Relaxed surfaces of Hf3N2Sn2 (R-3m)

Miller indices refer to the conventional cell with roughly a = 3.3 Å, c = 37.3 Å. A slab's termination, or an adsorbate's site, needn't be the most stable one. Unless it was free, the lattice is the bulk crystal's, which may come from another functional.

A (0001) slab (Hf3N2Sn2), relaxed in r2SCAN:
7
Lattice="3.2233 0 0 -1.6116 2.7915 0 0 0 25.0322" pbc="T T F"
Sn 0 0 7.398
Hf 0 1.861 9.939
N 1.612 0.93 11.234
Hf 0 0 12.516
N 0 1.861 13.798
Hf 1.612 0.93 15.093
Sn 0 0 17.634
